Relaxed structures: Pd7Ga3 with Ni on 7 of 14 Pd sites and Bi on 3 of 6 Ga sites

The cell and atoms relaxed within their starting symmetry. The learned potential PET-MAD chose the sites of any additives.

The crystal (Bi3Ga3Ni7Pd7), relaxed in r2SCAN:
20
Lattice="6.8185 0.1327 0.0953 2.0789 6.4186 -0.0196 2.7042 -0.5618 6.8203" pbc="T T T"
Bi 4.59 3.099 0.05
Ni 6.803 4.848 0.262
Pd 4.287 5.583 1.042
Ni 6.912 2.626 1.379
Ni 2.089 3.888 1.557
Pd 4.342 0.745 1.686
Ga 2.075 1.588 2.393
Ga 6.703 4.801 2.69
Pd 6.823 0.169 2.833
Pd 4.672 3.286 2.832
Pd 4.79 6.11 3.856
Pd 7.166 2.637 4.084
Ga 4.946 1.167 4.293
Bi 9.386 4.381 4.347
Ni 6.984 5.309 5.165
Ni 9.643 2.04 5.565
Ni 6.941 0.211 5.677
Pd 4.966 3.469 5.686
Bi 9.394 -0.281 6.835
Ni 4.875 1.076 6.786
